Relaxed structures: amorphous Hf50Y50 oxide

A learned potential made each cell by melting and quenching, and DFT then relaxed it at 0 K.

A cell of the glass, with its volume free (Hf18O63Y18), relaxed in r2SCAN+rVV10:
99
Lattice="10.915 0 0 0 10.915 0 0 0 10.915" pbc="T T T"
Y 5.342 7.169 0.045
O 9.826 2.964 0.08
Hf 7.22 9.95 0.149
O 9.001 8.926 0.274
Y 8.366 4.742 0.407
O 7.112 2.75 0.493
O 8.543 0.525 0.565
Y 3.17 4.428 0.582
O 1.067 1.256 0.843
O 1.689 6.744 0.793
Hf 10.389 10.586 0.796
O 1.035 4.035 1.008
O 10.023 6.449 1.064
O 3.92 2.368 1.213
O 6.007 0.258 1.298
O 4.861 5.47 1.302
O 6.551 8.39 1.343
O 3.33 10.462 1.379
Y 2.01 8.763 1.947
Hf 10.87 2.71 2.124
O 7.648 5.649 2.308
Hf 0.611 5.829 2.28
Y 8.599 7.83 2.363
O 10.783 9.396 2.405
O 10.011 0.944 2.454
O 8.96 3.392 2.532
Y 7.803 1.404 2.56
Hf 3.15 1.053 2.669
O 3.898 8.005 2.927
Y 5.496 9.498 2.933
O 2.63 5.131 3.008
O 7.824 10.132 3.1
Y 5.682 4.795 3.271
O 1.232 7.342 3.444
O 1.472 2.011 3.47
O 0.181 4.201 3.625
O 4.745 0.489 3.795
O 9.797 6.483 3.792
O 2.281 10.348 3.894
O 3.959 2.987 4.005
Hf 8.814 4.762 4.04
O 6.765 2.653 4.221
Y 0.039 10.854 4.175
Hf 3.049 6.808 4.302
O 6.785 8.335 4.385
Hf 2.115 3.755 4.516
O 7.172 5.438 4.816
O 8.948 0.88 4.916
O 4.673 5.896 4.86
Hf 5.143 1.899 5.237
Hf 7.95 9.846 5.182
O 9.847 9.204 5.292
Y 0.134 7.369 5.44
O 1.817 5.549 5.503
O 2.279 8.092 5.77
O 6.626 0.41 5.947
O 9.019 3.744 5.919
Y 6.194 6.992 6.034
Hf 2.774 10.11 5.998
O 1.017 0.148 6.121
Hf 8.004 2.033 6.228
O 2.508 3.208 6.429
O 4.044 0.716 6.569
O 4.604 8.892 6.684
O 5.934 2.939 6.919
O 10.516 5.913 6.874
O 7.474 8.856 6.96
O 7.55 5.887 7.495
Y 1.461 4.817 7.623
O 8.848 1.107 7.748
Hf 9.264 4.734 7.796
Y 5.836 10.313 7.841
O 4.761 5.985 7.912
O 2.199 9.641 7.972
Y 0.064 10.563 7.993
Y 3.266 7.685 8.058
Y 3.512 2.251 8.17
O 10.757 3.48 8.415
Hf 6.104 4.612 8.498
Y 8.239 7.688 8.729
O 10.262 8.536 8.669
O 1.751 1.162 8.932
O 7.918 3.526 8.858
O 1.538 6.599 8.911
O 4.445 0.65 9.43
O 2.307 3.734 9.478
O 9.574 5.969 9.493
O 6.529 8.827 9.536
O 6.893 0.598 9.613
O 4.941 3.402 9.648
O 10.344 0.72 9.795
Hf 8.565 1.758 9.756
Hf 0.742 2.533 10.044
O 6.786 5.802 10.045
O 3.781 8.391 10.033
Y 2.747 10.369 10.089
Hf 0.19 7.315 10.193
O 0.9 9.266 10.83
Hf 5.448 1.773 10.876

A cell of the glass, with its volume free (Hf18O63Y18), relaxed in r2SCAN+rVV10:
99
Lattice="10.8716 0 0 0 10.8716 0 0 0 10.8716" pbc="T T T"
Hf 6.973 2.919 0.046
O 5.531 6.498 0.014
Hf 4.307 8.196 0.115
O 3.757 0.511 0.2
Y 9.828 0.722 0.185
Y 3.608 4.726 0.528
Y 1.035 7.502 0.462
O 5.079 2.871 0.682
O 7.621 4.691 0.692
O 10.158 6.243 0.689
O 2.545 9.142 0.929
O 0.966 0.762 1.024
Y 7.127 10.331 1.046
O 2.69 2.995 1.393
O 7.954 1.852 1.571
O 10.182 3.81 1.728
O 9.226 10.177 1.818
O 1.862 5.832 1.868
Hf 4.051 1.523 1.998
Y 6.541 6.341 2.085
O 4.454 7.751 2.109
O 7.133 8.524 2.196
O 5.38 10.789 2.228
Y 0.961 2.508 2.485
O 4.545 5.2 2.555
O 0.105 7.929 2.581
Hf 10.584 5.819 2.745
Y 1.353 9.918 2.706
O 8.741 6.664 3.007
O 2.491 0.868 3.204
Hf 9.055 8.749 3.208
Hf 8.562 2.851 3.293
O 7.279 4.515 3.439
Hf 3.104 6.474 3.362
O 4.725 2.301 3.638
O 10.111 1.679 3.687
Y 5.347 9.238 3.685
O 2.638 8.406 3.936
O 9.853 4.462 4.204
O 1.579 3.374 4.335
O 1.101 6.058 4.345
Y 5.415 4.113 4.379
O 6.027 7.122 4.373
O 10.785 9.822 4.374
O 7.713 9.662 4.549
O 7.463 2.106 4.816
Y 3.04 1.97 5.131
Y 8.148 5.834 5.092
O 3.834 5.633 5.157
O 9.483 7.674 5.26
O 4.614 10.795 5.316
Y 0.901 8.062 5.382
Y 10.49 0.781 5.662
Hf 0.649 4.458 5.735
Hf 6.185 1.038 6.019
O 4.928 2.599 6.204
Hf 5.128 6.859 6.176
O 1.72 0.72 6.265
O 6.277 4.957 6.311
Hf 8.224 8.864 6.343
O 3.58 8.147 6.603
O 9.549 5.136 6.671
O 10.496 2.778 6.797
O 2.283 3.651 6.819
O 6.995 7.311 6.919
O 6.581 9.895 6.947
O 1.128 6.221 7.011
O 9.498 10.234 7.05
Y 3.3 10.318 7.187
O 1.228 9.042 7.416
O 7.582 1.394 7.53
Y 4.429 4.171 7.633
Y 8.376 3.384 7.796
O 5.087 0.673 8.049
O 4.533 6.334 8.136
Hf 10.245 6.153 8.251
Hf 2.534 7.399 8.284
O 9.091 7.912 8.252
Y 1.224 2.569 8.395
Hf 10.453 9.417 8.71
Hf 6.932 10.716 8.743
O 2.718 0.982 8.852
O 6.097 3.355 9.054
O 8.479 5.407 9.127
Y 6.804 6.89 9.127
O 0.262 0.571 9.175
O 0.626 7.444 9.193
O 0.086 4.485 9.287
O 3.172 9.123 9.25
O 3.329 3.489 9.43
Hf 4.455 1.765 9.66
O 8.603 10.269 9.791
O 8.874 2.691 9.952
O 6.046 9.018 10.008
O 6.371 0.964 10.336
O 2.955 6.762 10.294
Hf 1.971 10.651 10.373
O 0.225 9.467 10.642
Hf 9.53 4.548 10.806

A cell of the glass, with its volume free (Hf18O63Y18), relaxed in r2SCAN+rVV10:
99
Lattice="11.0328 0 0 0 11.0328 0 0 0 11.0328" pbc="T T T"
O 4.258 7.59 0.116
O 8.2 1.928 0.214
Hf 2.177 6.894 0.227
O 9.366 8.288 0.199
O 6.808 10.376 0.155
O 9.002 5.042 0.434
O 10.885 2.794 0.494
O 1.989 0.634 0.802
Y 3.763 1.94 0.899
O 10.061 10.928 1.164
Hf 5 9.437 1.412
O 0.814 7.759 1.51
Y 7.631 0.617 1.844
O 5.76 1.881 1.783
O 6.326 4.693 1.846
Y 10.735 4.657 1.784
O 2.839 5.79 1.799
Y 4.982 6.346 1.945
Hf 10.263 8.965 1.918
O 6.312 8.045 2.033
O 3.514 8.609 2.303
Y 1.006 0.937 2.66
O 0.993 3.17 2.918
O 9.341 7.601 2.974
O 5.624 10.561 2.974
O 3.316 1.964 3.051
Y 2.008 7.579 3.441
O 0.774 9.756 3.384
O 8.538 10.121 3.372
O 9.425 4.332 3.547
O 10.1 1.339 3.679
Hf 5.148 1.429 3.675
Y 2.74 4.243 3.701
Y 7.231 4.173 3.766
O 0.888 5.686 3.8
O 7.333 1.724 3.895
Y 7.371 8.278 3.931
O 4.008 6.283 4.141
O 5.291 3.291 4.602
O 7.313 6.147 4.593
Y 9.935 6.325 4.587
Hf 8.738 0.504 4.803
Y 10.825 3.068 4.777
O 1.461 0.849 5.292
O 3.135 9.003 5.307
O 0.307 8.105 5.421
Hf 1.371 9.903 5.374
O 1.888 3.62 5.626
O 4.589 0.996 5.693
O 5.969 8.398 5.738
Hf 4.292 7.23 5.871
O 8.803 7.734 5.9
O 7.089 0.462 6.157
O 10.208 4.74 6.237
O 9.274 2.022 6.285
O 7.423 4.019 6.332
Hf 6.125 2.485 6.427
O 9.57 10.426 6.43
O 2.518 6.667 6.592
Y 2.81 1.941 6.734
Y 5.277 10.195 6.787
Y 7.364 6.356 6.91
Hf 10.141 8.57 7.089
Y 1.18 5.095 7.159
O 4.604 3.198 7.437
O 5.245 6.175 7.35
O 1.151 9.65 7.457
Hf 9.104 3.69 7.632
Hf 8.477 0.595 7.81
O 4.093 8.494 7.963
O 0.257 7.06 8.099
Hf 2.08 7.965 8.147
O 6.865 1.889 8.28
O 2.24 3.506 8.309
O 4.084 0.394 8.431
O 8.857 7.943 8.501
O 6.845 10.341 8.513
O 10.754 4.373 8.74
O 8.153 5.111 8.691
O 9.36 2.116 8.862
Hf 4.086 3.979 9.238
O 2.903 6.182 9.281
Hf 4.932 7.044 9.298
O 9.361 10.61 9.36
O 0.844 1.398 9.503
Hf 5.724 0.619 9.682
O 6.656 7.749 9.71
Y 9.777 6.253 9.851
Y 2.293 10.782 9.908
Hf 1.005 3.429 10.001
Hf 8.031 9.127 10.005
O 5.43 5.202 10.052
O 1.883 8.622 10.057
O 5.161 2.513 10.178
Hf 10.01 1.195 10.616
O 2.849 3.587 10.825
O 0.734 5.472 10.897
Y 7.197 3.981 10.985
O 4.317 10.888 11.012

A cell of the glass, with its volume free (Hf18O63Y18), relaxed in r2SCAN+rVV10:
99
Lattice="10.9408 0 0 0 10.9408 0 0 0 10.9408" pbc="T T T"
O 4.067 6.86 0.131
Y 6.119 7.595 0.14
Hf 8.673 3.132 0.58
O 1.842 10.513 0.745
O 1.416 7.574 0.84
O 6.909 2.118 1.058
Hf 5.73 0.419 1.169
Y 3.146 8.85 1.226
Hf 5.414 3.576 1.359
Y 2.606 5.801 1.407
Y 0.56 1.277 1.472
O 6.414 5.283 1.497
O 10.147 10.449 1.465
Hf 10.792 8.512 1.61
O 10.262 6.498 1.81
Hf 8.156 6.415 1.992
O 8.913 4.385 2.109
O 8.759 8.536 2.087
O 4.826 9.826 2.13
O 4.686 1.788 2.295
O 3.911 4.39 2.421
O 6.392 7.548 2.543
O 9.226 1.54 2.592
O 6.882 0.051 2.88
O 3.442 7.305 2.893
O 0.337 3.181 3.009
Hf 8.77 10.443 3.008
O 1.433 5.409 3.181
Hf 10.419 5.047 3.401
O 0.569 8.808 3.525
O 0.878 0.842 3.628
Y 5.188 5.905 3.699
Hf 5.979 9.182 3.75
Y 2.493 3.459 3.884
O 6.204 3.847 3.94
O 8.558 6.119 4.008
Y 5.798 1.74 4.318
Hf 10.116 1.989 4.375
Y 2.059 7.017 4.588
O 7.84 9.173 4.587
O 9.688 10.895 4.677
O 3.386 5.299 5.018
Hf 0.724 10.255 5.007
O 5.213 10.654 5.031
O 9.794 3.914 5.056
O 5.065 8.06 5.164
O 7.905 1.836 5.303
O 0.059 6.153 5.324
O 3.921 2.583 5.458
O 2.449 0.279 5.594
Y 9.231 7.528 5.585
Y 7.609 4.173 5.67
O 1.551 3.561 5.867
O 5.708 5.623 5.912
O 2.053 8.804 5.863
Hf 3.817 9.768 6.189
O 0.056 1.393 6.275
O 10.342 9.248 6.401
Hf 4.251 4.305 6.585
Y 8.293 10.828 6.556
Hf 2.119 1.804 6.83
Hf 10.879 4.606 6.823
O 7.945 6.352 6.883
Hf 6.106 7.336 6.981
O 6.077 3.616 7.342
O 7.046 9.121 7.289
O 9.218 3.688 7.544
O 4.332 8.305 7.614
O 3.919 10.915 7.8
O 3.655 2.653 8.115
O 3.442 5.358 8.148
O 10.379 6.09 8.116
O 6.847 0.958 8.232
O 1.016 3.389 8.254
Y 0.329 9.374 8.338
O 1.283 0.528 8.408
O 9.471 10.838 8.499
Y 10.289 2 8.638
Y 5.699 10.097 8.834
Hf 5.824 2.498 8.985
Y 8.186 5.314 8.957
O 5.962 6.863 8.952
O 1.687 7.799 8.951
Hf 3.513 7.187 9.126
Hf 2.609 3.706 9.582
Y 2.866 0.351 9.904
O 7.29 3.506 9.934
Y 10.924 6.418 10.213
O 4.085 9.216 10.17
O 4.989 0.955 10.259
O 9.736 4.389 10.345
O 10.31 8.684 10.341
O 1.811 5.282 10.409
O 4.52 3.655 10.501
Y 8.935 10.353 10.529
O 9.762 1.583 10.771
O 1.949 2.251 10.776
O 8.126 6.691 10.84
O 6.818 9.879 10.876

A cell of the glass, with its volume free (Hf18O63Y18), relaxed in r2SCAN+rVV10:
99
Lattice="10.8764 0 0 0 10.8764 0 0 0 10.8764" pbc="T T T"
O 0.26 5.25 0.044
Y 6.685 0.314 0.203
O 8.904 3.393 0.19
Hf 5.325 4.72 0.233
Y 9.964 9.221 0.213
Hf 1.478 0.7 0.386
O 9.003 7.062 0.573
O 3.045 2.243 0.657
O 0.924 7.739 0.706
Hf 1.516 3.799 0.847
O 3.254 4.916 0.87
O 2.669 10.196 1.163
O 6.066 3.239 1.407
O 3.34 7.655 1.423
Hf 4.523 9.35 1.58
O 8.25 0.773 1.738
O 0.681 2.111 1.701
O 5.598 6.017 1.696
O 6.523 8.697 1.723
O 0.234 10.391 1.715
Hf 10.609 6.284 1.773
O 5.414 0.248 2.091
Y 8.172 2.93 2.218
Y 4.496 2.153 2.433
Hf 1.664 8.739 2.494
O 0.987 4.87 2.574
O 9.033 5.267 2.629
Y 7.324 6.84 2.737
Y 3.752 6.004 2.951
O 10.596 7.861 2.964
Hf 10.828 0.921 3.291
O 3.464 9.509 3.43
Y 7.253 10.398 3.358
O 9.74 2.598 3.761
O 4.374 3.977 3.821
O 2.217 7.276 3.944
O 0.922 9.977 4.046
O 7.849 8.378 4.14
O 6.852 1.603 4.248
O 5.733 6.468 4.349
O 9.292 0.048 4.373
O 3.95 1.333 4.519
Y 10.411 4.623 4.537
O 1.414 1.542 4.553
Y 9.907 8.854 4.804
Hf 2.63 10.687 4.818
O 5.721 9.911 5.124
O 7.783 4.225 5.161
Hf 5.808 4.633 5.288
Y 2.904 3.225 5.479
O 1.443 4.869 5.641
Hf 5.592 0.932 5.694
Y 8.776 1.877 5.781
O 9.521 6.299 5.911
Y 6.459 8.048 6.026
O 3.937 5.141 6.245
Y 2.217 7.034 6.157
O 5.477 2.926 6.389
O 10.086 3.56 6.404
O 0.491 8.616 6.436
O 8.582 8.829 6.681
O 2.7 10.123 6.67
O 7.212 0.667 6.918
O 6.475 5.693 7.016
Hf 8.488 4.873 7.09
O 4.266 7.6 7.156
O 9.858 0.613 7.522
O 2.543 2.75 7.532
Hf 10.038 7.497 7.568
O 4.691 0.89 7.683
O 7.882 3.109 7.805
Y 1.005 4.339 7.922
O 0.776 6.467 7.852
Hf 4.581 5.734 8.055
Y 0.88 10.271 8.076
O 6.444 9.001 8.181
Hf 8.232 10.17 8.198
Hf 6.212 2.154 8.347
Y 4.199 9.602 8.414
O 8.575 6.465 8.584
O 9.848 4.334 8.736
O 10.083 9.013 8.89
O 2.749 5.447 8.964
O 5.005 3.876 9.073
O 2.374 8.508 9.204
O 7.726 1.077 9.344
Hf 3.344 2.145 9.272
Y 9.649 2.151 9.315
O 2.523 0.362 9.409
O 1.239 2.814 9.876
O 4.694 6.717 9.935
O 10.779 0.295 10.094
O 5.212 1.596 10.059
Y 6.688 7.815 10.231
O 7.997 9.579 10.237
Hf 9.01 5.26 10.29
O 7.014 5.455 10.376
Hf 2.577 6.984 10.355
O 5.093 9.527 10.529

A cell of the glass, with its volume free (Hf18O63Y18), relaxed in r2SCAN+rVV10:
99
Lattice="10.7923 0 0 0 10.7923 0 0 0 10.7923" pbc="T T T"
Hf 0.238 0.859 0.05
O 8.065 10.243 0.139
O 1.595 7.715 0.192
Y 1.659 3.829 0.272
O 3.453 5.313 0.396
O 5.262 8.368 0.437
O 3.885 2.834 0.648
Hf 3.533 7.266 0.61
Hf 6.938 0.961 0.669
Y 6.961 6.564 0.897
O 6.177 4.476 1.044
O 2.163 0.322 1.145
O 0.051 2.53 1.248
O 0.229 5.292 1.207
O 4.962 0.589 1.276
Y 8.951 4.021 1.623
O 10.071 7.835 1.579
O 10.332 10.678 1.842
Y 1.157 9.142 1.917
O 7.954 2.181 2.011
Hf 4.476 4.445 2.094
O 3.164 8.342 2.345
O 4.863 6.373 2.486
O 7.002 8.019 2.519
O 7.128 10.699 2.543
O 2.526 3.646 2.588
Y 5.295 9.375 2.565
Y 3.312 1.552 2.663
O 8.342 5.761 2.725
Y 8.734 9.262 2.843
Y 10.206 1.6 3.201
Y 10.549 6.227 3.242
O 5.05 3.111 3.492
O 10.389 3.929 3.698
O 4.737 0.391 3.811
Y 6.736 1.57 3.948
O 0.372 8.282 3.941
O 1.791 5.752 4.002
O 1.444 1.561 4.105
Y 6.588 6.625 4.341
Hf 1.591 3.822 4.433
Y 3.063 7.386 4.585
O 8.754 2.129 4.788
O 10.06 10.545 4.828
O 8.286 8.221 4.885
O 5.328 8.693 4.919
O 2.739 9.617 4.874
O 6.979 4.473 4.975
O 4.545 5.815 5.303
O 7.346 10.745 5.468
Hf 1.24 0.01 5.611
Hf 5.112 3.798 5.59
O 3.11 3.387 5.662
Y 9.031 4.178 5.685
O 10.285 6.223 5.685
Hf 4.384 10.589 5.65
Hf 10.139 8.172 5.76
O 5.453 1.767 5.942
O 0.618 3.912 6.33
Hf 9.085 0.897 6.358
Hf 7.051 9.039 6.547
O 2.854 0.677 6.648
O 6.55 6.987 6.744
O 2.298 6.95 6.828
O 0.666 9.269 6.837
O 0.216 1.261 6.888
O 8.351 2.573 7.329
O 5.308 9.962 7.344
O 8.901 8.239 7.438
O 5.444 4.165 7.536
Hf 0.956 5.484 7.566
Y 4.32 6.134 7.564
Y 2.132 2.523 7.662
O 8.812 5.088 7.738
O 8.087 10.696 7.866
Y 6.264 1.512 7.991
O 2.674 4.716 8.335
Hf 7.693 6.595 8.396
Y 1.711 8.618 8.685
O 6.884 8.596 8.716
O 4.212 2.161 8.806
O 0.263 6.921 8.815
Hf 9.044 3.466 9.089
O 0.222 4.126 9.137
O 3.744 7.581 9.227
Hf 5.087 9.186 9.337
Hf 8.834 9.475 9.316
O 6.106 6.019 9.474
O 3.209 10.08 9.45
O 5.7 0.268 9.802
O 9.599 1.666 9.765
O 1.759 1.838 9.85
Y 5.21 3.972 9.834
O 10.787 9.788 9.818
O 7.053 2.612 9.89
O 8.611 7.533 10.104
Hf 3.68 1.002 10.392
O 8.768 5.053 10.492
Hf 10.406 6.695 10.724
